Relaxed structures from a DFT study of the C11b WSi2(110) / 7 atomic planes of N-terminated rock-salt TiN(111) / C11b WSi2(110) junction

They can include metastable forms and reference structures, such as a clean host or a free molecule. Learned potentials proposed many of the starting structures, and made any amorphous part.

The stack (28 N, 60 Si, 21 Ti and 30 W atoms), relaxed in r2SCAN under constraints:
139
Lattice="7.8417 0 0 -3.9209 6.8275 0 0 0 42" pbc="T T F"
Si 1.294 0 6.5
W 3.921 0 6.5
Si 6.548 0 6.5
W 0 2.276 6.5
Si 2.627 2.276 6.5
Si 5.215 2.276 6.5
Si -1.294 4.552 6.5
Si 1.294 4.552 6.5
W 3.921 4.552 6.5
W 0 0 8.768
Si 2.627 0 8.768
Si 5.215 0 8.768
Si -1.294 2.276 8.768
Si 1.294 2.276 8.768
W 3.921 2.276 8.768
W 0 4.552 8.768
Si 2.627 4.552 8.768
Si 5.215 4.552 8.768
Si 1.286 0.001 11.025
W 3.919 0.003 11.025
Si 6.553 0.005 11.024
W -0.003 2.266 11.036
Si 2.627 2.281 11.037
Si 5.218 2.282 11.037
Si -1.3 4.55 11.033
Si 1.29 4.551 11.033
W 3.921 4.566 11.035
Si 2.601 0.009 13.24
Si 5.235 0.001 13.236
W -0.004 0.008 13.34
Si 1.289 2.289 13.308
W 3.915 2.311 13.284
W 0 4.531 13.274
Si 2.62 4.553 13.296
Si 5.211 4.558 13.341
Si -1.288 2.286 13.356
W 3.918 0.001 15.339
Si 1.379 0.09 15.58
Si 5.288 2.209 15.613
Si 2.69 2.274 15.562
Si 1.219 4.563 15.57
Si -1.383 4.65 15.609
Si 2.521 6.734 15.569
W -0.038 2.32 15.717
W 3.938 4.529 15.656
N 1.035 0.913 17.171
N 6.149 2.042 17.249
N 3.311 2.956 17.16
N 0.639 3.889 17.194
N -2.252 4.81 17.231
N 2.89 5.89 17.153
N -0.02 6.824 17.433
Ti 7.254 0.662 18.405
Ti 4.447 1.607 18.387
Ti 1.711 2.584 18.41
Ti -1.09 3.601 18.397
Ti 1.121 5.547 18.409
Ti -1.665 6.48 18.426
Ti 3.912 4.559 18.475
N 5.599 0.328 19.626
N 2.807 1.308 19.64
N -0.003 2.273 19.601
N 5.051 3.254 19.628
N 2.232 4.223 19.616
N -0.57 5.202 19.646
N -3.364 6.19 19.635
Ti 3.919 0.007 20.844
Ti 0.578 3.904 20.82
Ti 1.116 0.978 20.861
Ti 6.154 1.949 20.879
Ti 3.352 2.949 20.867
Ti -2.267 4.88 20.903
Ti 2.801 5.834 20.855
N 7.267 0.647 22.083
N 4.474 1.628 22.096
N 1.675 2.593 22.088
N -1.119 3.582 22.077
N 3.92 4.561 22.107
N 1.101 5.53 22.095
N -1.686 6.51 22.122
Ti 2.24 4.224 23.248
Ti 5.626 0.349 23.336
Ti 2.819 1.294 23.318
Ti -0.024 2.303 23.297
Ti 5.031 3.236 23.313
Ti -0.599 5.182 23.325
Ti -3.4 6.199 23.313
N 6.172 1.959 24.289
N 0.562 3.973 24.491
N -2.328 4.893 24.529
N 0.003 6.74 24.473
N 1.197 1.042 24.551
N 3.263 2.893 24.57
N 2.841 5.827 24.562
W -1.652 6.461 26.006
Si 0.852 1.864 26.143
Si -0.307 4.131 26.113
W 2.214 4.253 26.067
Si 0.864 6.572 26.11
Si 3.631 2.048 26.153
Si 4.933 4.219 26.153
Si 3.462 6.507 26.161
W 6.155 1.952 26.383
W 2.235 1.941 28.383
W -1.69 4.246 28.449
Si 0.941 4.219 28.382
Si 3.531 4.224 28.426
Si -2.979 6.489 28.415
Si -0.402 6.492 28.366
W 2.237 6.466 28.438
Si -0.37 1.941 28.483
Si 4.837 1.948 28.486
Si 0.944 1.943 30.698
Si 3.519 1.939 30.699
W 6.153 1.941 30.698
Si -0.391 4.221 30.689
W 2.23 4.206 30.688
Si 4.861 4.221 30.689
W -1.688 6.506 30.686
Si 0.933 6.489 30.686
Si 3.524 6.49 30.686
Si -0.397 1.939 32.955
W 2.229 1.939 32.955
Si 4.856 1.939 32.955
W -1.691 4.215 32.955
Si 0.935 4.215 32.955
Si 3.524 4.215 32.955
Si -2.986 6.491 32.955
Si -0.397 6.491 32.955
W 2.229 6.491 32.955
Si 0.935 1.939 35.223
Si 3.524 1.939 35.223
W 6.15 1.939 35.223
Si -0.397 4.215 35.223
W 2.229 4.215 35.223
Si 4.856 4.215 35.223
W -1.691 6.491 35.223
Si 0.935 6.491 35.223
Si 3.524 6.491 35.223

The stack (28 N, 60 Si, 21 Ti and 30 W atoms), relaxed in r2SCAN under constraints:
139
Lattice="7.8417 0 0 -3.9209 6.8275 0 0 0 42" pbc="T T F"
Si 1.294 0 6.5
W 3.921 0 6.5
Si 6.548 0 6.5
W 0 2.276 6.5
Si 2.627 2.276 6.5
Si 5.215 2.276 6.5
Si -1.294 4.552 6.5
Si 1.294 4.552 6.5
W 3.921 4.552 6.5
W 0 0 8.768
Si 2.627 0 8.768
Si 5.215 0 8.768
Si -1.294 2.276 8.768
Si 1.294 2.276 8.768
W 3.921 2.276 8.768
W 0 4.552 8.768
Si 2.627 4.552 8.768
Si 5.215 4.552 8.768
Si 1.298 0.005 11.034
Si 6.55 0.005 11.033
W 0.001 2.29 11.037
Si 2.622 2.273 11.037
Si 5.214 2.274 11.037
Si 1.287 4.55 11.024
Si -1.288 4.554 11.025
W 3.921 4.552 11.025
W -0.001 6.817 11.035
Si -2.605 4.55 13.241
Si 2.603 4.557 13.237
W -0.003 0.028 13.274
Si 2.628 0.002 13.343
Si 5.218 0.005 13.295
W 3.923 2.248 13.285
Si -1.293 2.271 13.308
W 0.001 4.55 13.341
Si 1.286 2.273 13.357
W 3.919 4.563 15.341
Si 6.616 0.003 15.565
Si 5.145 2.288 15.564
Si 2.546 2.355 15.619
Si -1.384 4.474 15.58
Si 1.395 4.656 15.568
Si -2.542 6.74 15.61
W 3.899 0.034 15.658
W 0.028 2.24 15.716
N 7.2 0.673 17.195
N 4.531 1.606 17.165
N -1.038 3.649 17.169
N 1.027 5.503 17.151
N -1.675 6.583 17.232
N 1.688 2.521 17.253
N 3.941 4.565 17.434
Ti 1.084 0.964 18.399
Ti 6.144 1.989 18.397
Ti 3.389 2.954 18.402
Ti 0.591 3.921 18.416
Ti -2.248 4.899 18.436
Ti 2.798 5.827 18.387
Ti 3.906 0.006 18.475
N 5.613 0.35 19.617
N 2.793 1.312 19.638
N -0.001 2.285 19.603
N 5.037 3.246 19.643
N 2.246 4.243 19.636
N -0.555 5.206 19.628
N -3.366 6.191 19.638
Ti -1.117 3.599 20.829
Ti 3.93 4.56 20.843
Ti 7.278 0.664 20.883
Ti 4.483 1.625 20.897
Ti 1.683 2.612 20.863
Ti 1.105 5.548 20.852
Ti -1.659 6.504 20.874
N 3.921 0.018 22.098
N 1.12 0.981 22.09
N 6.171 1.979 22.084
N 3.367 2.939 22.123
N 0.573 3.912 22.088
N -2.246 4.875 22.109
N 2.811 5.861 22.088
Ti 5.615 0.326 23.29
Ti 2.775 1.303 23.31
Ti -0.023 2.27 23.324
Ti 5.064 3.236 23.329
Ti 2.282 4.261 23.327
Ti -0.539 5.219 23.251
Ti -3.352 6.225 23.338
N 7.268 0.659 24.292
N 1.678 2.703 24.473
N 4.008 4.552 24.531
N 1.121 5.469 24.495
N 4.404 1.575 24.557
N -1.164 3.619 24.561
N -1.581 6.549 24.576
W 3.339 2.985 26.01
Si 4.75 0.751 26.146
Si 0.82 2.87 26.107
W -0.532 5.191 26.068
Si 1.988 5.312 26.116
Si 1.971 0.569 26.158
Si 6.063 2.936 26.163
Si 4.592 5.221 26.161
W 7.29 0.663 26.386
W 3.366 0.674 28.385
W -0.557 2.976 28.442
Si 2.08 2.951 28.369
Si 4.659 2.953 28.418
Si -1.852 5.219 28.431
Si 0.738 5.222 28.383
Si 0.764 0.667 28.489
Si 5.972 0.675 28.486
W 3.37 5.197 28.452
Si 2.079 0.673 30.702
Si 4.654 0.669 30.701
W 7.287 0.671 30.701
W 3.365 2.933 30.689
Si 5.995 2.949 30.689
Si 0.745 2.95 30.689
W -0.553 5.234 30.692
Si 2.068 5.218 30.693
Si 4.658 5.218 30.693
Si 0.74 0.67 32.958
W 3.367 0.67 32.958
Si 5.993 0.67 32.958
W -0.554 2.946 32.958
Si 2.073 2.946 32.958
Si 4.661 2.946 32.958
Si -1.848 5.222 32.958
Si 0.74 5.222 32.958
W 3.367 5.222 32.958
Si 2.073 0.67 35.226
Si 4.661 0.67 35.226
W 7.288 0.67 35.226
Si 0.74 2.946 35.226
W 3.367 2.946 35.226
Si 5.993 2.946 35.226
W -0.554 5.222 35.226
Si 2.073 5.222 35.226
Si 4.661 5.222 35.226

One of the parted halves (28 N, 30 Si, 21 Ti and 15 W atoms), relaxed in r2SCAN with the first 18 atoms held:
94
Lattice="7.8417 0 0 -3.9209 6.8275 0 0 0 42" pbc="T T F"
Si 1.294 0 6.5
W 3.921 0 6.5
Si 6.548 0 6.5
W 0 2.276 6.5
Si 2.627 2.276 6.5
Si 5.215 2.276 6.5
Si -1.294 4.552 6.5
Si 1.294 4.552 6.5
W 3.921 4.552 6.5
W 0 0 8.768
Si 2.627 0 8.768
Si 5.215 0 8.768
Si -1.294 2.276 8.768
Si 1.294 2.276 8.768
W 3.921 2.276 8.768
W 0 4.552 8.768
Si 2.627 4.552 8.768
Si 5.215 4.552 8.768
W 3.921 0 11.023
Si 6.554 0.002 11.025
W -0.001 2.263 11.036
Si 2.628 2.278 11.038
Si 5.22 2.279 11.038
Si -1.298 4.547 11.035
Si 1.292 4.548 11.034
W 3.922 4.563 11.034
Si -2.633 6.826 11.025
Si 2.604 0.002 13.239
Si 1.318 6.823 13.236
W -0.001 0 13.338
Si 1.293 2.281 13.31
W 3.919 2.305 13.283
W 0.003 4.524 13.273
Si 2.623 4.547 13.297
Si 5.215 4.55 13.344
Si -1.287 2.278 13.358
W 0.001 6.818 15.337
Si 1.383 0.077 15.579
Si 5.293 2.199 15.618
Si 2.695 2.265 15.564
Si -1.377 4.639 15.613
Si 1.224 4.55 15.572
Si 2.525 6.726 15.57
W -0.028 2.306 15.713
W 3.942 4.517 15.659
N 1.039 0.898 17.171
N 6.15 2.032 17.249
N 3.314 2.943 17.168
N 0.639 3.881 17.192
N -2.251 4.798 17.232
N 2.891 5.873 17.154
N -0.017 6.81 17.424
Ti 7.243 0.64 18.403
Ti 4.453 1.592 18.407
Ti 1.696 2.552 18.395
Ti -1.084 3.592 18.402
Ti 1.121 5.546 18.411
Ti -1.658 6.473 18.432
Ti 3.922 4.539 18.474
N 5.606 0.31 19.645
N 2.798 1.3 19.648
N 0.001 2.264 19.62
N 5.04 3.242 19.646
N 2.235 4.21 19.636
N -3.367 6.166 19.645
N -0.567 5.185 19.653
Ti 1.117 0.956 20.872
Ti 6.151 1.939 20.871
Ti 3.352 2.903 20.913
Ti 0.564 3.9 20.875
Ti -2.238 4.875 20.927
Ti 2.787 5.849 20.908
Ti 0 6.822 20.851
N 7.271 0.637 22.013
N 4.48 1.624 22.029
N 1.678 2.583 22.011
N -1.12 3.568 22.014
N 3.918 4.537 22.016
N 1.122 5.506 22.028
N -1.693 6.487 22.031
Ti 5.604 0.317 23.555
Ti 2.805 1.29 23.556
Ti 0.003 2.268 23.554
Ti 5.043 3.237 23.567
Ti 2.242 4.222 23.567
Ti -0.556 5.194 23.558
Ti -3.352 6.17 23.569
N 1.119 0.968 24.33
N 6.164 1.939 24.33
N 3.358 2.914 24.332
N 0.558 3.887 24.33
N -2.239 4.864 24.334
N 2.8 5.843 24.332
N 0 6.817 24.328

One of the parted halves (30 Si and 15 W atoms), relaxed in r2SCAN with the first 18 atoms held:
45
Lattice="7.8417 0 0 -3.9209 6.8275 0 0 0 42" pbc="T T F"
Si -0.397 1.939 32.955
W 2.229 1.939 32.955
Si 4.856 1.939 32.955
W -1.691 4.215 32.955
Si 0.935 4.215 32.955
Si 3.524 4.215 32.955
Si -2.986 6.491 32.955
Si -0.397 6.491 32.955
W 2.229 6.491 32.955
Si 0.935 1.939 35.223
Si 3.524 1.939 35.223
W 6.15 1.939 35.223
Si -0.397 4.215 35.223
W 2.229 4.215 35.223
Si 4.856 4.215 35.223
W -1.691 6.491 35.223
Si 0.935 6.491 35.223
Si 3.524 6.491 35.223
Si 0.967 1.94 26.119
Si 3.496 1.939 26.119
Si -0.424 4.215 26.119
Si 4.888 4.214 26.12
Si 0.968 6.491 26.12
Si 3.497 6.491 26.12
W 6.152 1.939 26.274
W 2.232 4.215 26.274
W -1.69 6.491 26.274
Si -0.393 1.939 28.4
Si 4.855 1.939 28.4
Si 0.934 4.215 28.4
Si 3.528 4.215 28.4
Si -2.987 6.491 28.401
Si -0.393 6.491 28.4
W 2.231 1.939 28.453
W -1.69 4.215 28.453
W 2.231 6.491 28.454
Si 0.928 1.94 30.685
Si 3.534 1.939 30.685
W 6.151 1.94 30.701
Si -0.387 4.215 30.685
W 2.23 4.215 30.701
Si 4.848 4.215 30.685
W -1.691 6.491 30.701
Si 0.927 6.491 30.685
Si 3.533 6.491 30.685
